Relaxed crystal structures

ErAl2Si2 (P-3m1), relaxed in PBEsol:
{"group": "P-3m1", "cell": {"a": 4.168, "c": 6.41}, "sites": [["Er", "1a", 0, 0, 0], ["Al", "2d", "1/3", "2/3", 0.3528], ["Si", "2d", "1/3", "2/3", 0.7459]]}
